Relaxed structures from a DFT study of Re on Sc's site in ScAl7N8 (Cm)

They can include metastable forms and reference structures, such as a clean host or a free molecule. Learned potentials proposed many of the starting structures, and made any amorphous part.

A periodic cell (Al56N64ReSc7, charge +1, atomic moments summing to 0.9 μB), relaxed in r2SCAN:
128
Lattice="-10.0372 -6.3218 -0.0035 10.0372 -6.3218 0.0035 0.0141 -6.3218 10.9645" pbc="T T T"
Sc -5.028 -9.468 0.002
N -2.947 -9.486 0.001
Al 0.07 -9.476 0.015
N 1.998 -9.48 0.013
N -8.157 -6.321 0.003
Al -4.976 -6.322 0.031
N -3.028 -6.323 0.019
Sc 0.002 -6.324 0.006
N 2.079 -6.321 0.002
Al 5.059 -6.322 0.028
N 7.066 -6.325 0.016
Sc -5.034 -3.178 0.001
N -2.95 -3.162 0.002
Al 0.067 -3.177 0.014
N 1.992 -3.163 0.015
Al 2.504 -11.085 0.943
Al -7.528 -7.88 0.937
Al -2.456 -7.918 0.945
Al 2.569 -7.885 0.948
Al 2.569 -4.758 0.949
Al -2.459 -4.729 0.946
Al -2.471 -11.035 0.952
N -0.549 -11.008 0.976
N -0.574 -8.017 0.982
Al 7.545 -7.937 0.96
N -5.642 -7.79 0.979
N 4.459 -7.809 0.985
N -5.643 -4.855 0.979
N 4.458 -4.835 0.984
N -0.576 -4.631 0.985
N -0.563 -1.646 0.995
Al -4.979 -11.083 2.747
Al -4.997 -7.88 2.741
N -3.084 -7.89 2.746
Al 0.043 -7.926 2.742
Al -4.998 -4.765 2.74
N -3.084 -4.756 2.747
Al 0.043 -4.721 2.745
N -3.067 -11.082 2.752
Al 0.066 -11.056 2.768
N 1.951 -11.05 2.766
Al -9.971 -7.91 2.783
N -8.087 -7.917 2.761
N 1.951 -7.917 2.755
Al 5.055 -7.884 2.753
N 6.967 -7.887 2.761
N 1.95 -4.728 2.756
N -0.623 -9.496 3.523
N -5.637 -6.323 3.549
N 4.403 -6.322 3.545
N -0.624 -3.152 3.528
Al 2.524 -12.643 3.649
Al -2.51 -9.482 3.635
Al 7.526 -9.488 3.641
Al -2.435 -6.323 3.648
Al 2.52 -6.322 3.643
Al -2.43 -12.643 3.662
N -0.511 -12.642 3.666
Al -7.442 -9.487 3.657
N -5.527 -9.485 3.658
Al 2.594 -9.48 3.661
N 4.509 -9.482 3.663
N -0.512 -6.323 3.657
N -2.935 -12.643 5.482
Al 0.05 -12.642 5.521
N 2.001 -12.643 5.502
N -7.966 -9.484 5.477
Al -4.968 -9.484 5.508
N -3.012 -9.482 5.494
Sc -0.003 -9.481 5.471
N 2.07 -9.48 5.481
Al 5.068 -9.481 5.513
N 7.024 -9.483 5.5
Sc -5.011 -6.321 5.481
N -2.938 -6.321 5.475
Al 0.048 -6.321 5.509
N 1.998 -6.321 5.498
Sc 5.028 -6.322 5.481
Sc -0.001 -3.161 5.475
Al -2.456 -14.208 6.431
Al 2.568 -14.24 6.426
Al -2.455 -11.077 6.431
Al 7.581 -11.078 6.423
Al -7.466 -11.048 6.419
Al 2.567 -11.046 6.427
Al -2.456 -7.887 6.419
Al 2.57 -7.916 6.422
N -0.568 -14.132 6.476
N -0.568 -11.151 6.476
N -5.585 -10.97 6.471
N 4.451 -10.966 6.473
N -5.585 -7.999 6.469
N 4.451 -7.995 6.475
N -0.571 -7.802 6.483
N -0.571 -4.84 6.482
Al -4.984 -14.236 8.235
N -3.071 -14.233 8.244
Al 0.054 -14.197 8.233
N 1.962 -14.209 8.241
N -8.079 -11.074 8.235
N -3.071 -11.052 8.245
Al 0.053 -11.085 8.233
N 1.96 -11.076 8.242
Al -9.961 -11.031 8.208
Al -4.984 -11.05 8.234
Al 5.062 -11.037 8.229
N 6.977 -11.046 8.238
Al -4.974 -7.926 8.225
N -3.059 -7.918 8.235
Al 0.073 -7.925 8.212
N 1.955 -7.89 8.238
N -0.606 -12.641 9.036
N -5.624 -9.481 9.029
N 4.411 -9.482 9.035
N -0.602 -6.311 9.03
Al -2.428 -15.799 9.141
N -0.506 -15.804 9.148
Al 2.535 -15.8 9.122
Al -2.491 -12.643 9.127
Al 2.604 -12.643 9.142
N 4.532 -12.643 9.148
Al 7.487 -12.643 9.103
Al -2.43 -9.487 9.142
Al 2.533 -9.485 9.123
Al -7.485 -12.645 9.151
N -5.562 -12.643 9.167
N -0.508 -9.476 9.151
Re 9.823 -12.679 10.906

A periodic cell (Al56N64ReSc7, charge +3, atomic moments summing to 0.9 μB), relaxed in r2SCAN:
128
Lattice="-10.0372 -6.3218 -0.0035 10.0372 -6.3218 0.0035 0.0141 -6.3218 10.9645" pbc="T T T"
N -2.927 -9.495 0.007
N 1.988 -9.487 0.014
N -8.164 -6.322 0.014
Al -4.959 -6.322 0.026
N -3.02 -6.322 0.019
Sc -0.001 -6.322 0.005
N 2.075 -6.322 0.001
Al 5.003 -6.322 0.026
N 6.995 -6.322 0.028
Re 10.007 -6.322 0.03
N 1.988 -3.156 0.014
N -2.927 -3.149 0.006
Al -2.574 -11.058 0.949
N -0.526 -11.066 0.888
N -0.526 -1.579 0.887
Al 2.555 -11.014 0.995
Al -7.481 -7.951 0.992
N -0.571 -8.023 0.984
Al -2.455 -7.917 0.952
Al 2.563 -7.879 0.956
Al 7.464 -7.909 0.952
N -5.636 -7.787 0.977
N 4.451 -7.823 0.987
N -5.636 -4.857 0.976
Al 2.564 -4.764 0.955
N 4.451 -4.821 0.987
Al -2.455 -4.727 0.952
N -0.571 -4.621 0.983
Al -4.991 -7.878 2.749
N -3.084 -7.888 2.746
Al 0.044 -7.919 2.747
Al -4.991 -4.765 2.748
N -3.084 -4.756 2.746
Al 0.044 -4.725 2.747
Al 0.047 -14.231 2.818
Al -4.997 -11.079 2.756
N -3.07 -11.081 2.753
Al 0.047 -11.057 2.818
N 1.924 -11.049 2.76
N -8.114 -7.916 2.757
N 1.946 -7.917 2.757
Al 5.04 -7.886 2.76
N 6.967 -7.885 2.756
N 1.947 -4.726 2.757
N -0.635 -9.497 3.508
N -5.65 -6.322 3.538
N 4.397 -6.322 3.547
N -0.635 -3.147 3.508
Al -2.524 -9.476 3.639
Al 7.514 -9.49 3.642
Al 2.513 -6.322 3.647
Al -2.453 -12.644 3.672
N -0.531 -12.644 3.651
Al 2.52 -12.644 3.656
Al -7.453 -9.496 3.672
N -5.538 -9.478 3.66
Al 2.584 -9.469 3.675
N 4.499 -9.487 3.663
Al -2.441 -6.322 3.655
N -0.518 -6.322 3.663
N -2.948 -12.644 5.484
Al 0.043 -12.644 5.523
N 1.987 -12.644 5.495
Sc 5.015 -12.644 5.481
N -7.993 -9.484 5.481
Al -4.974 -9.481 5.512
N -3.014 -9.48 5.496
Sc -0.029 -9.466 5.476
N 2.044 -9.481 5.484
Al 5.063 -9.485 5.515
N 7.023 -9.486 5.499
Sc 10.009 -9.499 5.48
N -2.948 -6.322 5.478
Al 0.045 -6.322 5.516
N 1.991 -6.322 5.503
Sc 5.014 -6.322 5.488
Al -2.463 -14.209 6.427
Al 2.555 -14.241 6.424
Al -2.463 -11.078 6.427
Al 7.565 -11.084 6.43
Al -7.477 -11.045 6.413
Al 2.555 -11.046 6.424
Al -2.472 -7.881 6.426
Al 2.561 -7.92 6.416
N -0.574 -14.139 6.462
N -0.574 -11.148 6.462
N -5.599 -10.967 6.474
N 4.44 -10.968 6.471
N -5.597 -7.998 6.468
N 4.439 -7.998 6.477
N -0.584 -7.787 6.511
N -0.584 -4.856 6.511
Al 0.069 -17.344 8.22
Al -4.977 -14.244 8.227
N -3.071 -14.235 8.243
Al 0.049 -14.191 8.216
N 1.952 -14.212 8.241
N -8.091 -11.079 8.247
N -3.071 -11.053 8.243
Al 0.05 -11.096 8.215
N 1.953 -11.076 8.241
Al -4.977 -11.044 8.227
Al 5.051 -11.041 8.225
Al -4.986 -7.924 8.221
N -3.061 -7.914 8.247
Al 0.069 -7.944 8.22
N 6.976 -11.051 8.25
N 1.947 -7.887 8.25
N -0.606 -12.644 9.036
N -5.626 -9.483 9.032
N 4.411 -9.482 9.036
Al -2.432 -15.796 9.132
N -0.511 -15.8 9.138
Al 2.539 -15.794 9.116
Al -7.44 -12.644 9.072
Al -2.49 -12.644 9.121
Al 2.594 -12.644 9.135
N 4.52 -12.644 9.143
Al 7.43 -12.644 9.137
Al -2.432 -9.491 9.132
N -0.511 -9.487 9.137
Al 2.539 -9.494 9.115
N -5.555 -12.644 9.166
N -0.603 -6.322 9.193
Al 0.087 -15.743 10.93
Al 0.088 -9.544 10.93
Sc -5.005 -15.788 10.958
Sc -5.005 -9.5 10.958

A periodic cell (Al28N32ReSc3, charge -2), relaxed in r2SCAN:
64
Lattice="-5.0116 6.3218 5.4805 5.0116 6.3218 -5.4805 -5.0257 6.3218 -5.484" pbc="T T T"
Al 0.057 11.113 -8.207
N -0.598 9.546 -7.398
Al -2.466 9.531 -7.312
Al -2.403 12.661 -7.269
N -0.493 12.662 -7.22
Al -4.938 9.348 -5.482
N -2.982 9.505 -5.452
Sc 0.018 9.491 -5.454
N 2.1 9.455 -5.472
Sc -4.991 12.662 -5.457
N -2.982 15.817 -5.451
Al -4.937 15.976 -5.483
N -2.927 6.339 -5.378
Al -0.064 6.34 -5.442
N 1.868 6.34 -5.425
N -2.908 12.661 -5.439
N -0.598 7.835 -4.464
N -5.544 7.895 -4.46
Al -2.494 7.893 -4.509
Al 2.618 7.873 -4.532
N -5.548 10.929 -4.537
Al -2.43 11.09 -4.49
Al -2.431 14.233 -4.49
N -5.548 14.395 -4.537
N -5.544 17.427 -4.46
N -0.525 11.158 -4.424
N -3.056 4.748 -2.68
Al 0.056 4.793 -2.723
N 1.968 4.797 -2.704
Al -4.955 7.889 -2.726
N -3.056 7.932 -2.679
Al 0.056 7.883 -2.723
N 1.969 7.881 -2.704
Al -5.044 11.034 -2.745
N -3.136 11.04 -2.717
Al -5.044 14.29 -2.745
N -3.136 14.284 -2.716
Al 0.148 11.043 -2.633
N -0.933 12.661 -2.138
N -0.592 6.338 -1.911
N -5.61 9.457 -1.918
Al -2.422 3.174 -1.815
N -0.517 3.236 -1.832
Al -2.474 6.34 -1.822
N -0.516 9.442 -1.832
Al -7.478 9.47 -1.831
Al -2.422 9.506 -1.815
Al -7.685 12.661 -1.763
N -5.574 12.662 -1.834
Al -2.752 12.662 -1.806
Re -0.068 12.661 -0.572
N -2.973 6.339 0.04
Sc -4.994 9.51 0.026
N -2.912 9.546 0.008
Al -4.937 6.339 0.1
Al -2.392 4.703 0.923
Al -2.392 7.976 0.922
Al -2.394 11.128 0.948
Al -7.505 11.107 0.971
N -5.609 11.166 1.017
N -5.537 7.843 1.056
N -2.962 4.694 2.704
N -2.962 7.984 2.703
Al -4.864 7.957 2.847

A periodic cell (Al28N32ReSc3, charge -2), relaxed in r2SCAN:
64
Lattice="-5.0116 6.3218 5.4805 5.0116 6.3218 -5.4805 -5.0257 6.3218 -5.484" pbc="T T T"
Al 0.055 11.123 -8.317
N -0.593 9.501 -7.511
Al -2.461 9.486 -7.384
Al -2.443 12.622 -7.288
Al -2.48 15.742 -7.324
N -0.53 12.608 -7.203
Al -4.847 9.391 -5.558
Sc -0.169 9.48 -5.505
N 1.939 9.46 -5.509
N -2.875 9.557 -5.514
Sc -5.018 12.598 -5.475
N -2.948 12.63 -5.456
N -3.001 15.74 -5.462
Al -4.955 15.814 -5.47
Re -5.082 6.832 -5.172
Al -2.687 7.807 -4.579
N -5.55 17.334 -4.604
N -0.647 7.771 -4.505
Al 2.286 7.87 -4.549
N -5.555 10.873 -4.528
Al -2.425 11.092 -4.501
Al -2.43 14.176 -4.503
N -5.579 14.3 -4.515
N -0.553 11.149 -4.412
N -5.94 8.143 -4.322
Al 0.037 4.747 -2.77
N 1.961 4.756 -2.76
Al -4.966 14.221 -2.751
N -3.062 4.716 -2.732
Al -4.893 7.811 -2.692
N 1.869 7.845 -2.689
Al -0.037 7.855 -2.736
Al -4.973 10.982 -2.742
N -3.063 11.025 -2.706
Al 0.075 11.05 -2.656
N -3.053 14.195 -2.704
N -2.994 7.911 -2.631
N -0.538 3.199 -1.861
N -0.608 6.277 -1.927
N -5.593 9.415 -1.907
N -5.552 12.607 -1.88
Al -2.457 3.148 -1.821
Al -2.479 6.286 -1.828
N -0.501 9.444 -1.813
Al -2.401 9.475 -1.791
N -0.569 12.549 -1.813
Al -7.476 12.595 -1.845
Al -2.452 12.605 -1.784
N -7.939 12.531 -0.074
N -2.985 6.277 0.041
Sc -5.005 9.429 0.05
N -2.929 9.467 0.025
Al -5.083 12.605 -0.008
N -3.155 12.595 -0.003
Al -4.946 6.291 0.103
Al -2.438 4.636 0.931
Al -7.515 11.049 0.918
Al -2.405 11.072 0.898
Al -2.436 7.895 0.951
N -5.622 11.116 0.971
N -5.562 7.764 1.085
N -3.027 4.681 2.737
N -3.038 7.87 2.755
Al -4.948 7.819 2.929

A periodic cell (Al28N32ReSc3, charge +4), relaxed in HSE06:
64
Lattice="-5.0116 6.3218 5.4805 5.0116 6.3218 -5.4805 -5.0257 6.3218 -5.484" pbc="T T T"
Al 0.058 11.076 -8.127
N -0.623 9.517 -7.448
Al -2.501 9.499 -7.342
Al -2.461 12.643 -7.295
N -0.533 12.643 -7.289
Re -4.995 6.324 -5.479
Al -0.005 6.322 -5.467
N 1.945 6.321 -5.466
N -3.027 9.487 -5.475
Sc -0.027 9.497 -5.494
N 2.06 9.457 -5.474
Al -4.937 9.556 -5.528
N -2.98 12.643 -5.483
Al -4.937 15.73 -5.527
N -3.027 15.8 -5.475
N -5.537 7.814 -4.608
N -5.537 17.474 -4.609
N -0.615 7.808 -4.517
Al 2.421 7.897 -4.545
Al -2.453 7.996 -4.476
N -5.598 10.925 -4.498
Al -2.469 11.107 -4.531
N -0.582 11.164 -4.459
Al -2.469 14.18 -4.531
N -5.598 14.361 -4.498
Al 0.074 10.985 -2.759
N -3.082 4.727 -2.721
Al 0.026 4.784 -2.74
N 1.949 4.76 -2.743
N -3.082 7.916 -2.721
Al 0.026 7.859 -2.741
N 1.949 7.883 -2.742
Al -4.983 11.02 -2.744
N -3.061 11.06 -2.714
N -3.061 14.227 -2.714
Al -4.983 14.266 -2.744
Al -4.953 7.888 -2.646
N -5.635 9.448 -1.967
Al -7.429 12.643 -1.966
N -0.611 6.321 -1.921
Al -7.512 9.466 -1.862
Al -2.438 3.148 -1.813
N -0.52 3.171 -1.828
Al -2.486 6.321 -1.828
Al -2.438 9.494 -1.813
N -0.52 9.472 -1.827
N -5.555 12.643 -1.831
Al -2.648 12.643 -1.823
N -0.542 12.643 -1.713
N -3.007 6.321 0.022
Sc -0.022 6.321 0.02
Sc -5.038 9.467 -0.014
N -2.952 9.508 0.006
N -8.197 12.643 -0.006
Al -4.958 6.322 0.058
Al -2.456 4.711 0.928
Al -2.456 7.932 0.928
Al -2.59 11.067 0.935
N -5.593 7.8 1.022
Al -7.464 10.968 1.005
N -5.626 11.157 0.964
Al -4.937 7.98 2.722
N -3.067 4.748 2.758
N -3.066 7.895 2.758

A periodic cell (Al28N32ReSc3, charge +3, net moment 1 μB), relaxed in HSE06:
64
Lattice="-5.0116 6.3218 5.4805 5.0116 6.3218 -5.4805 -5.0257 6.3218 -5.484" pbc="T T T"
Re -0.015 12.643 -10.941
Al 0.046 11.067 -8.154
N -0.624 9.511 -7.443
Al -2.505 9.492 -7.339
Al -2.46 12.643 -7.301
N -0.534 12.643 -7.303
N -3.154 6.321 -5.475
Al 0.015 6.321 -5.463
N 1.973 6.322 -5.46
Al -4.942 9.544 -5.517
N -3.02 9.484 -5.473
Sc -0.026 9.495 -5.49
N 2.061 9.464 -5.474
N -2.974 12.643 -5.485
Al -4.942 15.743 -5.518
N -3.02 15.803 -5.473
N -5.529 7.875 -4.616
N -5.529 17.412 -4.616
N -0.609 7.807 -4.518
Al 2.461 7.907 -4.541
Al -2.462 7.952 -4.493
N -5.598 10.939 -4.499
Al -2.47 11.098 -4.531
N -0.582 11.164 -4.464
Al -2.47 14.188 -4.531
N -5.598 14.348 -4.5
N -3.087 4.728 -2.724
Al 0.024 4.778 -2.744
N 1.947 4.757 -2.741
Al -4.966 7.898 -2.674
N -3.087 7.915 -2.724
Al 0.024 7.865 -2.744
N 1.947 7.886 -2.741
Al -4.987 11.03 -2.74
Al 0.061 11.023 -2.744
N -3.069 11.057 -2.715
N -3.069 14.23 -2.715
Al -4.987 14.256 -2.741
N -5.637 9.454 -1.962
N -0.614 6.322 -1.925
Al -7.517 9.473 -1.859
Al -7.446 12.644 -1.902
Al -2.438 3.154 -1.819
N -0.518 3.168 -1.832
Al -2.493 6.322 -1.832
Al -2.439 9.489 -1.819
N -0.519 9.475 -1.832
N -5.553 12.643 -1.82
Al -2.595 12.643 -1.829
N -0.592 12.643 -1.744
Al -4.966 6.321 0.049
N -3.015 6.321 0.02
Sc -0.016 6.322 0.013
Sc -5.038 9.47 -0.01
N -2.951 9.501 0.007
Al -2.457 4.717 0.939
Al -2.457 7.925 0.939
Al -2.551 11.058 0.939
N -5.594 7.801 1.017
Al -7.473 11.012 0.987
N -5.62 11.157 0.962
Al -4.951 7.942 2.736
N -3.071 4.755 2.765
N -3.071 7.889 2.764

A periodic cell (Al28N32ReSc3, charge +2, net moment 2 μB), relaxed in HSE06:
64
Lattice="-5.0116 6.3218 5.4805 5.0116 6.3218 -5.4805 -5.0257 6.3218 -5.484" pbc="T T T"
Al 0.05 11.063 -8.175
N -0.626 9.506 -7.437
Al -2.51 9.492 -7.335
Al -2.453 12.643 -7.304
N -0.528 12.643 -7.301
N -3.117 6.321 -5.478
Al 0.028 6.322 -5.46
N 2.002 6.321 -5.465
Al -4.953 9.517 -5.494
N -3.025 9.485 -5.472
Sc -0.026 9.49 -5.488
N 2.055 9.471 -5.477
N -2.969 12.643 -5.485
Al -4.953 15.769 -5.494
N -3.025 15.802 -5.472
N -5.562 7.907 -4.553
N -5.562 17.38 -4.553
N -0.606 7.804 -4.514
Al -2.479 7.917 -4.521
Al 2.499 7.917 -4.538
N -5.599 10.944 -4.499
Al -2.47 11.09 -4.535
N -0.583 11.161 -4.471
Al -2.47 14.197 -4.535
N -5.599 14.342 -4.498
N -3.075 4.727 -2.724
Al 0.024 4.772 -2.743
N 1.943 4.757 -2.738
Al -4.961 7.902 -2.694
N -3.075 7.916 -2.724
Al 0.024 7.871 -2.743
N 1.943 7.886 -2.738
Al -4.99 11.034 -2.737
Al 0.06 11.033 -2.743
N -3.072 11.057 -2.719
N -3.072 14.23 -2.719
Al -4.99 14.252 -2.737
N -5.638 9.459 -1.957
N -0.614 6.321 -1.926
Al -7.521 9.473 -1.854
Al -7.465 12.643 -1.864
Al -2.438 3.156 -1.821
N -0.518 3.165 -1.825
Al -2.496 6.321 -1.836
Al -2.438 9.487 -1.821
N -0.518 9.478 -1.826
N -5.556 12.643 -1.817
Al -2.565 12.643 -1.841
N -0.582 12.643 -1.828
Al -4.97 6.321 0.042
N -3.017 6.321 0.019
Sc -0.012 6.321 0.01
Sc -5.037 9.475 -0.007
N -2.957 9.494 0.004
Re -0.054 12.643 -0.002
Al -2.459 4.72 0.939
Al -2.459 7.922 0.939
Al -2.513 11.048 0.942
N -5.594 7.803 1.01
Al -7.491 11.047 0.96
N -5.618 11.161 0.966
Al -4.951 7.931 2.738
N -3.065 4.752 2.759
N -3.065 7.891 2.759

A periodic cell (Al28N32ReSc3, charge +1, net moment 1 μB), relaxed in HSE06:
64
Lattice="-5.0116 6.3218 5.4805 5.0116 6.3218 -5.4805 -5.0257 6.3218 -5.484" pbc="T T T"
Al 0.071 11.058 -8.185
N -0.612 9.501 -7.425
Al -2.496 9.49 -7.329
Al -2.433 12.645 -7.307
N -0.509 12.645 -7.301
N -3.135 6.323 -5.477
Al 0.048 6.322 -5.453
N 2.061 6.319 -5.464
Al -4.94 9.484 -5.468
N -3.007 9.486 -5.47
Sc -0.012 9.48 -5.482
N 2.065 9.475 -5.482
Sc -5.014 12.642 -5.475
N -2.946 12.644 -5.482
Al -4.941 15.795 -5.471
N -3.011 15.803 -5.47
N -0.598 7.802 -4.509
N -5.552 7.94 -4.518
Al -2.498 7.876 -4.546
Al 2.561 7.933 -4.527
N -5.585 10.951 -4.503
Al -2.453 11.082 -4.537
N -0.566 11.156 -4.48
Al -2.453 14.206 -4.537
N -5.584 14.333 -4.502
N -5.56 17.338 -4.501
N -3.051 4.73 -2.722
Al 0.03 4.769 -2.741
N 1.947 4.756 -2.727
Al -4.944 7.908 -2.72
N -3.052 7.916 -2.72
Al 0.032 7.876 -2.742
N 1.948 7.886 -2.73
Al -4.988 11.035 -2.737
Al 0.077 11.044 -2.745
N -3.069 11.054 -2.724
N -3.069 14.236 -2.725
Al -4.987 14.251 -2.736
N -0.6 6.323 -1.921
Al -7.511 9.476 -1.851
N -5.628 9.462 -1.95
Al -2.541 12.644 -1.862
N -0.587 12.653 -1.909
Al -2.422 3.159 -1.824
N -0.502 3.161 -1.82
Al -2.482 6.323 -1.837
Al -2.424 9.486 -1.823
N -0.505 9.488 -1.82
Al -7.475 12.642 -1.809
N -5.542 12.643 -1.81
Re -0.21 12.613 -0.06
Al -4.96 6.323 0.036
N -3.006 6.322 0.019
Sc -5.025 9.485 -0.008
N -2.948 9.489 0
Al -2.444 4.722 0.939
Al -2.444 7.92 0.94
Al -7.505 11.091 0.931
N -5.578 7.812 0.999
Al -2.465 11.028 0.956
N -5.607 11.163 0.97
Al -4.932 7.929 2.734
N -3.048 4.755 2.756
N -3.045 7.89 2.758

A periodic cell (Al28N32ReSc3), relaxed in HSE06:
64
Lattice="-5.0116 6.3218 5.4805 5.0116 6.3218 -5.4805 -5.0257 6.3218 -5.484" pbc="T T T"
Al 0.073 11.047 -8.202
N -0.609 9.495 -7.418
Al -2.492 9.491 -7.334
Al -2.426 12.643 -7.319
N -0.504 12.643 -7.308
N -3.15 6.321 -5.474
Al 0.054 6.322 -5.456
N 2.046 6.321 -5.471
Al -4.929 9.493 -5.469
N -2.998 9.492 -5.474
Sc -0.012 9.474 -5.477
N 2.062 9.479 -5.484
Sc -5.001 12.644 -5.482
N -2.933 12.643 -5.487
Al -4.929 15.794 -5.47
N -2.997 15.795 -5.474
Al -2.517 7.855 -4.555
N -0.606 7.798 -4.51
Al 2.585 7.931 -4.531
N -5.557 8.017 -4.49
N -5.58 10.968 -4.507
Al -2.443 11.08 -4.535
N -0.559 11.152 -4.484
Al -2.443 14.206 -4.535
N -5.58 14.319 -4.507
N -5.557 17.269 -4.489
N -3.048 4.727 -2.715
Al 0.03 4.766 -2.748
N 1.946 4.759 -2.732
Al -4.939 7.918 -2.722
N -3.048 7.916 -2.715
Al 0.03 7.877 -2.748
N 1.946 7.884 -2.732
Al -4.989 11.043 -2.735
N -3.075 11.049 -2.728
Al 0.08 11.07 -2.731
Al -4.989 14.243 -2.735
N -3.074 14.238 -2.728
N -0.604 12.644 -1.953
N -0.6 6.322 -1.924
Al -7.504 9.473 -1.854
N -5.621 9.47 -1.938
Al -2.499 12.643 -1.864
Al -2.419 3.155 -1.823
N -0.498 3.158 -1.824
Al -2.483 6.322 -1.839
Al -2.42 9.488 -1.823
N -0.499 9.485 -1.824
Al -7.502 12.644 -1.785
N -5.554 12.643 -1.81
Al -4.959 6.321 0.035
N -3.007 6.321 0.019
Sc -5.024 9.492 0.003
N -2.95 9.486 -0.004
Re -0.346 12.641 -0.002
Al -2.441 4.72 0.941
Al -2.441 7.922 0.94
Al -2.426 11.034 0.949
Al -7.528 11.11 0.926
N -5.57 7.813 0.996
N -5.617 11.167 0.971
Al -4.932 7.895 2.749
N -3.041 4.749 2.755
N -3.041 7.894 2.755

A periodic cell (Al28N32ReSc3, charge -1, net moment 5 μB), relaxed in HSE06:
64
Lattice="-5.0116 6.3218 5.4805 5.0116 6.3218 -5.4805 -5.0257 6.3218 -5.484" pbc="T T T"
Al 0 11.076 -8.244
N -0.648 9.498 -7.422
Al -2.53 9.486 -7.328
Al -2.463 12.644 -7.296
N -0.55 12.644 -7.278
Al -2.53 15.802 -7.328
N -2.75 6.322 -5.48
Al -0.055 6.322 -5.458
N 1.876 6.322 -5.465
Al -5.003 9.425 -5.468
N -3.038 9.49 -5.461
Sc -0.034 9.5 -5.484
N 2.026 9.479 -5.487
N -2.981 12.644 -5.471
N -3.038 15.798 -5.462
Al -5.003 15.863 -5.468
Al 2.506 7.888 -4.551
N -0.582 7.839 -4.483
Al -2.467 7.903 -4.528
N -5.674 7.982 -4.491
N -5.613 10.954 -4.52
Al -2.481 11.083 -4.523
N -0.595 11.155 -4.469
Al -2.48 14.205 -4.523
N -5.613 14.334 -4.52
N -5.674 17.306 -4.491
Al -5.012 7.89 -2.764
Al -5.013 11.027 -2.752
Al -5.013 14.261 -2.752
N -3.096 4.726 -2.725
Al 0.014 4.757 -2.726
N 1.917 4.761 -2.713
N -3.096 7.919 -2.725
Al 0.014 7.887 -2.726
N 1.917 7.883 -2.713
N -3.112 11.04 -2.725
Al 0.013 11.098 -2.678
N -3.112 14.248 -2.725
N -0.645 6.322 -1.93
N -5.659 9.468 -1.942
Al -7.459 12.644 -1.851
N -5.545 12.644 -1.866
N -0.724 12.644 -1.942
Al -2.462 3.16 -1.823
N -0.549 3.169 -1.824
Al -2.531 6.322 -1.848
Al -2.462 9.485 -1.823
N -0.549 9.475 -1.824
Al -2.575 12.644 -1.817
N -3.039 6.322 0.015
Sc -0.024 6.322 0.004
Sc -5.046 9.466 -0.004
N -2.986 9.487 -0.006
Re -9.835 12.644 -0.046
Al -4.998 6.322 0.051
Al -2.473 4.713 0.934
Al -2.472 7.932 0.934
Al -2.506 11.078 0.929
N -5.606 7.811 1.012
Al -7.479 11.063 0.953
N -5.594 11.127 0.997
N -3.079 4.752 2.742
N -3.078 7.893 2.742
Al -4.999 7.868 2.803

A periodic cell (Al28N32ReSc3, charge -2), relaxed in HSE06:
64
Lattice="-5.0116 6.3218 5.4805 5.0116 6.3218 -5.4805 -5.0257 6.3218 -5.484" pbc="T T T"
Al 0.014 11.093 -8.285
N -0.628 9.498 -7.43
Al -2.511 9.478 -7.325
Al -2.446 12.623 -7.28
Al -2.511 15.768 -7.325
N -0.529 12.623 -7.249
Re -4.307 6.301 -5.464
Al -0.179 6.302 -5.45
N 1.801 6.301 -5.45
N 2.029 9.433 -5.466
N -3.009 9.516 -5.451
Sc -0.032 9.497 -5.468
Sc -5.043 12.623 -5.456
N -2.973 12.623 -5.454
N -3.009 15.73 -5.451
Al -4.984 15.921 -5.45
Al -4.984 9.325 -5.45
Al 2.523 7.823 -4.552
N -5.66 7.835 -4.541
Al -2.493 7.944 -4.476
N -5.589 10.896 -4.524
Al -2.458 11.082 -4.497
Al -2.458 14.164 -4.497
N -5.59 14.351 -4.524
N -5.66 17.411 -4.541
N -0.597 7.857 -4.447
N -0.572 11.153 -4.417
Al -4.998 7.831 -2.804
Al -4.992 10.995 -2.752
Al -4.992 14.251 -2.752
N -3.076 4.675 -2.656
Al 0.028 4.723 -2.704
N 1.928 4.749 -2.701
N -3.076 7.927 -2.656
Al 0.028 7.88 -2.704
N 1.929 7.853 -2.7
N -3.089 11.033 -2.704
N -3.089 14.214 -2.704
Al 0.028 11.116 -2.601
N -0.625 6.301 -1.91
N -5.639 9.426 -1.95
Al -7.463 12.623 -1.946
N -5.546 12.623 -1.919
Al -2.439 3.113 -1.786
N -0.526 3.133 -1.796
Al -2.514 6.301 -1.832
Al -2.439 9.489 -1.787
N -0.526 9.47 -1.797
N -0.676 12.623 -1.756
Al -2.534 12.623 -1.75
N -3.006 6.301 0.034
Sc -5.045 9.428 0.012
N -2.983 9.492 0.013
N -7.481 12.624 -0.034
Al -4.969 6.301 0.08
Al -2.448 4.662 0.928
Al -2.449 7.941 0.928
Al -2.489 11.102 0.928
Al -7.505 10.981 1.005
N -5.609 11.068 1.033
N -5.583 7.772 1.063
N -3.062 4.7 2.715
N -3.062 7.903 2.714
Al -4.984 7.809 2.879
